Relaxed surfaces of Ga5Al3F22 (P1)

Miller indices refer to the conventional cell with roughly a = 7.1 Å, b = 7.1 Å, c = 7.1 Å, alpha = 88.2°, beta = 88.2°, gamma = 88.2°. A slab's termination, or an adsorbate's site, needn't be the most stable one. Unless it was free, the lattice is the bulk crystal's, which may come from another functional.

A (001) slab (12 Al, 88 F and 20 Ga atoms), relaxed in r2SCAN+rVV10 with the first 54 atoms held:
120
Lattice="7.0115 0 0 0.642 14.0045 0 0 0 28.1022" pbc="T T F"
Ga 6.721 6.651 11.731
Ga 7.042 13.653 11.731
F 2.801 1.244 11.946
F 4.921 2.697 11.935
F 3.122 8.246 11.946
F 5.242 9.7 11.935
F 6.463 4.748 12.021
F 6.784 11.75 12.021
F 1.571 6.176 12.059
F 1.892 13.178 12.059
Al 3.171 2.981 12.324
Al 6.677 3.002 12.333
Al 3.315 6.482 12.339
Al 3.492 9.984 12.324
Al 6.998 10.004 12.333
Al 3.636 13.485 12.339
F 6.869 1.235 12.688
F 1.423 3.255 12.7
F 3.539 4.717 12.692
F 5.074 6.777 12.68
F 7.19 8.237 12.688
F 1.744 10.257 12.7
F 3.86 11.719 12.692
F 5.395 13.78 12.68
F 3.5 2.525 14.046
F 6.226 3.29 14.045
F 3.821 9.527 14.046
F 6.547 10.292 14.045
F 2.936 6.838 14.057
F 3.257 13.84 14.057
F 1.264 2.327 15.427
F 2.632 4.577 15.403
F 1.585 9.329 15.427
F 2.953 11.579 15.403
F 5.989 1.049 15.471
F 4.956 5.892 15.472
F 6.31 8.051 15.471
F 5.277 12.894 15.472
Ga 6.519 2.826 15.842
Ga 3.147 6.31 15.847
Ga 6.84 9.828 15.842
Ga 3.468 13.312 15.847
Ga 3.014 2.806 15.86
Ga 3.335 9.808 15.86
F 7.064 4.584 16.155
F 1.366 6.762 16.169
F 7.385 11.587 16.155
F 1.687 13.765 16.169
F 3.408 1.032 16.324
F 4.762 3.297 16.305
F 3.729 8.034 16.324
F 5.083 10.299 16.305
Ga 6.493 6.428 16.466
Ga 6.814 13.431 16.466
F 6.723 10.689 7.026
F 3.994 2.645 7.138
F 3.212 7.433 7.104
F 3.43 11.903 8.174
F 1.541 2.724 8.279
F 1.996 9.763 8.284
F 5.599 13.331 8.313
F 6.353 1.446 8.387
F 2.979 4.923 8.353
F 5.262 6.265 8.421
F 6.665 8.394 8.41
F 1.429 0.038 8.732
Ga 3.381 3.151 8.707
Ga 3.43 6.714 8.691
Ga 7.15 10.196 8.651
F 0.32 4.923 8.793
Ga 6.882 3.161 8.897
Ga 3.633 10.164 8.948
Ga 3.846 13.584 8.857
F 0.728 11.952 9.151
F 3.633 1.297 9.32
F 5.155 3.623 9.311
F 1.67 7.092 9.268
F 5.356 10.69 9.273
Ga 7.194 13.768 9.335
Ga 6.792 6.785 9.378
F 4.094 8.45 9.351
F 0.172 2.636 10.645
F 2.869 3.389 10.566
F 3.724 6.197 10.59
F 7.399 9.727 10.556
F 4.037 13.072 10.617
F 3.084 10.537 10.66
F 2.44 3.215 17.606
F 3.401 5.716 17.633
F 7.165 9.274 17.618
F 6.733 2.391 17.706
F 2.848 10.024 17.69
F 3.7 12.866 17.675
Ga 6.717 13.322 18.832
Ga 6.405 6.327 18.876
F 2.508 0.982 19.007
F 6.221 4.457 19.029
F 2.819 7.828 18.962
F 4.983 9.394 18.952
F 1.546 12.846 19.04
F 4.511 2.452 19.07
Al 2.781 2.691 19.233
Al 3.026 6.114 19.293
Al 6.715 9.637 19.266
F 6.481 11.35 19.348
F 1.281 5.962 19.461
Al 3.195 9.632 19.478
Al 3.276 13.154 19.518
Al 6.331 2.697 19.551
F 6.516 0.92 19.729
F 3.501 11.366 19.725
F 5.08 13.424 19.722
F 1.157 2.905 19.838
F 3.14 4.392 19.827
F 4.686 6.377 19.82
F 1.373 9.817 19.792
F 6.739 7.956 19.873
F 3.547 9.071 21.018
F 5.9 3.053 21.122
F 2.923 13.555 21.099

A (110) slab (9 Al, 66 F and 15 Ga atoms), relaxed in r2SCAN+rVV10 with the first 38 atoms held:
90
Lattice="7.0908 0 0 -0.0234 9.6847 0 0 0 28.6752" pbc="T T F"
F 0.689 3.317 11.429
F 0.847 8.116 11.446
F 4.332 1.401 11.589
F 4.3 6.269 11.587
F 3.675 3.841 12.028
F 3.589 8.678 12.032
F 0.043 5.717 12.095
F 0.015 0.846 12.16
F 5.772 7.793 12.995
F 2.322 1.896 13.091
Ga 0.487 2.422 13.056
Al 4.061 2.431 13.056
F 5.776 2.955 13.068
F 2.314 6.745 13.123
Ga 0.482 7.27 13.086
Al 4.057 7.27 13.082
F 1.009 3.978 13.967
F 0.865 8.828 14.037
F 4.491 1.022 14.112
F 4.484 5.84 14.113
F 3.761 3.423 14.56
F 3.874 8.253 14.57
F 0.228 1.503 14.688
F 0.147 6.372 14.682
Ga 1.29 0.205 15.607
Ga 3.634 0.197 15.608
F 5.943 4.286 15.562
Ga 0.67 4.829 15.597
Al 4.217 4.839 15.6
F 2.487 5.383 15.636
F 1.2 3.275 16.504
F 1.018 8.162 16.487
F 4.653 1.429 16.645
F 4.662 6.246 16.647
F 3.941 3.838 17.09
F 4.004 8.685 17.086
F 0.396 0.877 17.153
F 0.344 5.691 17.218
F 6.952 6.246 6.638
F 3.233 8.121 6.661
F 0.961 1.633 6.758
F 3.45 3.532 7
F 5.663 2.541 7.722
F 5.36 7.83 8.038
Ga 0.441 2.495 8.149
Ga 0.053 7.172 8.077
Al 3.606 7.38 8.079
Al 3.968 2.649 8.298
F 1.909 6.708 8.277
F 0.552 8.825 8.823
F 2.231 2.576 8.922
F 0.24 4.145 8.939
F 4.098 5.924 8.946
F 4.145 1.028 9.047
F 3.347 8.354 9.524
F 6.961 1.515 9.626
F 4.404 3.645 9.695
F 6.881 6.364 9.735
Ga 0.947 5.029 10.528
Ga 3.353 5.022 10.518
F 5.573 9.141 10.507
Ga 0.31 9.648 10.523
Al 3.879 0.026 10.562
F 2.143 0.524 10.609
F 2.681 1.869 18.139
Al 4.41 2.449 18.128
F 6.142 2.965 18.083
F 2.652 6.735 18.13
Ga 0.814 7.261 18.11
Al 4.384 7.27 18.104
F 6.1 7.787 18.11
Ga 0.849 2.41 18.162
F 1.348 3.978 19.007
F 1.399 8.82 18.957
F 4.908 1.042 19.135
F 4.786 5.873 19.147
F 4.181 3.363 19.658
F 4.101 8.224 19.673
F 0.61 6.433 19.801
F 0.599 1.573 19.851
F 6.313 9.136 20.424
Al 4.611 0.024 20.541
F 2.875 0.55 20.543
Ga 1.554 5.006 20.624
Ga 3.915 5.027 20.606
Ga 1.049 9.609 20.601
F 0.456 4.144 21.633
F 5.116 5.26 21.814
F 1.352 8.597 21.969
F 4.838 0.517 22.095

A (110) slab (9 Al, 66 F and 15 Ga atoms), relaxed in r2SCAN+rVV10 with the first 38 atoms held:
90
Lattice="7.0908 0 0 -0.0234 9.6847 0 0 0 28.6676" pbc="T T F"
F 1.009 3.978 11.435
F 0.865 8.828 11.506
F 4.491 1.022 11.58
F 4.484 5.84 11.582
F 3.761 3.423 12.028
F 3.874 8.253 12.039
F 0.228 1.503 12.156
F 0.147 6.372 12.151
F 5.943 4.286 13.03
Ga 1.29 0.205 13.075
Ga 3.634 0.197 13.076
Ga 0.67 4.829 13.065
Al 4.217 4.839 13.068
F 2.487 5.383 13.105
F 1.2 3.275 13.972
F 1.018 8.162 13.956
F 4.653 1.429 14.113
F 4.662 6.246 14.116
F 0.396 0.877 14.621
F 3.941 3.838 14.559
F 4.004 8.685 14.554
F 0.344 5.691 14.687
F 6.125 2.953 15.522
F 2.666 1.905 15.65
Ga 0.835 2.43 15.612
Al 4.409 2.43 15.608
F 2.652 6.74 15.617
Ga 0.816 7.266 15.582
Al 4.39 7.276 15.583
F 6.105 7.799 15.594
F 1.338 8.822 16.493
F 4.837 1 16.64
F 1.218 3.988 16.564
F 4.82 5.867 16.638
F 4.227 3.412 17.096
F 4.09 8.268 17.086
F 0.5 1.532 17.209
F 0.557 6.347 17.214
F 0.27 0.546 6.321
F 6.935 5.373 6.806
F 3.347 8.577 6.946
F 4.516 4.218 7.054
Ga 0.343 0.04 7.961
Ga 1.004 5.02 8.025
F 5.531 9.285 7.993
Ga 3.364 4.991 8.077
F 2.149 0.66 8.19
Al 3.78 9.613 8.173
F 0.698 3.275 8.827
F 0.777 8.13 8.813
F 4.291 1.456 9.016
F 4.276 6.344 9.035
F 0.108 5.753 9.541
F 7.058 0.898 9.572
F 3.547 3.841 9.601
F 3.536 8.709 9.648
Ga 0.485 2.432 10.506
Al 4.046 2.428 10.536
F 5.766 2.965 10.519
Ga 0.483 7.29 10.533
F 5.77 7.795 10.464
F 2.306 1.866 10.611
F 2.304 6.75 10.594
Al 4.055 7.257 10.575
Ga 1.028 0.019 18.143
F 2.844 0.532 18.119
Ga 3.939 5.032 18.125
F 6.284 9.163 18.085
Al 4.543 9.674 18.103
Ga 1.536 5.049 18.186
F 0.472 3.65 18.918
F 5.012 6.375 19.001
F 4.978 1.429 19.088
F 1.566 8.216 19.088
F 4.726 4.048 19.583
F 2.738 2.691 19.732
F 4.31 8.765 19.66
F 0.782 0.947 19.803
F 0.842 5.833 19.878
Al 4.464 2.492 20.387
Ga 0.922 2.687 20.466
Al 4.835 7.251 20.508
F 6.487 7.974 20.48
F 3.076 6.882 20.655
Ga 1.209 7.404 20.751
F 6.184 2.599 20.944
F 3.912 1.671 21.704
F 1.444 3.58 21.843
F 5.239 6.29 21.794
F 1.39 8.179 22.269

A (001) slab (18 Al, 132 F and 30 Ga atoms), relaxed in r2SCAN+rVV10 with the first 66 atoms held:
180
Lattice="7.0115 0 0 0.642 14.0045 0 0 0 35.177" pbc="T T F"
F 3.5 2.525 14.046
F 6.226 3.29 14.045
F 3.821 9.527 14.046
F 6.547 10.292 14.045
F 2.936 6.838 14.057
F 3.257 13.84 14.057
F 1.264 2.327 15.427
F 2.632 4.577 15.403
F 1.585 9.329 15.427
F 2.953 11.579 15.403
F 5.989 1.049 15.471
F 4.956 5.892 15.472
F 6.31 8.051 15.471
F 5.277 12.894 15.472
Ga 6.519 2.826 15.842
Ga 3.147 6.31 15.847
Ga 6.84 9.828 15.842
Ga 3.468 13.312 15.847
Ga 3.014 2.806 15.86
Ga 3.335 9.808 15.86
F 7.064 4.584 16.155
F 1.366 6.762 16.169
F 7.385 11.587 16.155
F 1.687 13.765 16.169
F 3.408 1.032 16.324
F 4.762 3.297 16.305
F 3.729 8.034 16.324
F 5.083 10.299 16.305
Ga 6.493 6.428 16.466
Ga 6.814 13.431 16.466
F 6.77 2.333 17.67
F 2.517 3.091 17.671
F 3.397 5.816 17.67
F 7.091 9.335 17.67
F 2.838 10.094 17.671
F 3.718 12.819 17.67
Ga 6.388 6.309 18.805
Ga 6.709 13.311 18.805
F 2.468 0.902 19.021
F 4.588 2.355 19.01
F 2.789 7.904 19.021
F 4.909 9.358 19.01
F 6.13 4.406 19.096
F 1.238 5.834 19.134
F 6.451 11.409 19.096
F 1.559 12.836 19.134
Al 2.838 2.639 19.399
Al 6.344 2.66 19.408
Al 2.982 6.14 19.414
Al 3.159 9.642 19.399
Al 6.665 9.662 19.408
Al 3.303 13.143 19.414
F 6.536 0.893 19.763
F 1.089 2.913 19.775
F 3.206 4.375 19.767
F 4.741 6.436 19.755
F 6.857 7.895 19.763
F 1.41 9.916 19.775
F 3.527 11.377 19.767
F 5.062 13.438 19.755
F 3.166 2.183 21.121
F 5.893 2.948 21.119
F 2.603 6.496 21.132
F 3.487 9.185 21.121
F 6.214 9.95 21.119
F 2.924 13.498 21.132
F 6.703 10.684 6.987
F 4.002 2.645 7.126
F 3.182 7.421 7.055
F 3.41 11.907 8.193
F 1.549 2.721 8.291
F 2.977 4.918 8.347
F 1.976 9.767 8.293
F 5.587 13.336 8.291
F 6.356 1.455 8.353
F 5.242 6.267 8.378
F 6.645 8.4 8.391
Ga 3.411 6.721 8.645
Ga 7.127 10.207 8.615
F 1.437 0.052 8.724
Ga 3.391 3.145 8.696
F 0.308 4.918 8.753
Ga 6.89 3.153 8.915
Ga 3.847 13.582 8.88
Ga 3.604 10.181 8.982
F 0.716 11.965 9.094
F 1.651 7.09 9.229
F 3.65 1.296 9.325
F 5.16 3.62 9.317
Ga 6.779 6.773 9.322
F 4.064 8.452 9.324
F 5.341 10.69 9.257
Ga 7.194 13.779 9.289
F 7.385 9.772 10.528
F 2.873 3.381 10.554
F 3.691 6.221 10.56
F 4.054 13.048 10.628
F 0.18 2.605 10.654
F 3.058 10.555 10.693
Ga 6.697 6.635 11.666
Ga 7.067 13.666 11.673
F 2.808 1.224 11.94
F 4.942 2.665 11.941
F 5.199 9.771 11.917
F 6.477 4.702 11.971
F 3.106 8.28 11.959
F 6.789 11.796 12.022
F 1.914 13.188 12.001
F 1.538 6.192 12.087
Al 3.185 2.978 12.296
Al 3.298 6.493 12.295
Al 6.973 10.026 12.287
Al 6.691 2.985 12.366
Al 3.458 10 12.375
Al 3.646 13.481 12.369
F 3.529 4.713 12.647
F 7.141 8.263 12.6
F 5.406 13.796 12.624
F 6.877 1.205 12.698
F 1.438 3.235 12.713
F 5.068 6.754 12.654
F 1.708 10.266 12.732
F 3.845 11.734 12.766
F 2.272 4.259 22.408
F 0.879 2.007 22.502
F 1.276 8.965 22.474
F 2.63 11.228 22.51
F 5.597 0.732 22.639
F 4.644 5.556 22.609
F 6.022 7.665 22.565
F 4.923 12.567 22.593
Ga 2.639 2.482 22.875
Ga 2.826 5.967 22.889
Ga 6.531 9.467 22.876
Ga 6.14 2.496 22.971
Ga 3.012 9.462 22.962
Ga 3.102 12.98 22.964
F 1.294 13.404 23.176
F 6.713 4.267 23.263
F 7.038 11.204 23.284
F 3 0.734 23.409
F 4.37 2.992 23.377
F 1.072 6.408 23.363
F 3.415 7.67 23.394
F 4.778 9.909 23.38
Ga 6.181 6.089 23.631
Ga 6.452 13.073 23.619
F 2.087 2.878 24.658
F 3.076 5.369 24.703
F 6.837 8.925 24.687
F 6.371 2.077 24.823
F 2.52 9.687 24.772
F 3.335 12.551 24.781
Ga 6.065 5.997 26.021
F 2.492 7.496 26.031
F 4.653 9.061 26.025
Ga 6.376 12.972 25.975
F 2.158 0.645 26.115
F 4.164 2.113 26.167
F 5.873 4.129 26.169
F 1.204 12.504 26.159
Al 2.431 2.364 26.287
Al 6.388 9.299 26.333
Al 2.689 5.778 26.355
F 6.142 11.01 26.466
F 0.947 5.643 26.578
Al 2.867 9.29 26.561
Al 2.93 12.821 26.637
Al 5.982 2.364 26.667
F 6.175 0.583 26.839
F 3.169 11.03 26.809
F 4.732 13.089 26.84
F 0.811 2.574 26.918
F 2.796 4.055 26.885
F 4.335 6.047 26.928
F 1.047 9.483 26.858
F 6.398 7.637 26.991
F 3.217 8.733 28.101
F 5.558 2.698 28.242
F 2.573 13.208 28.218
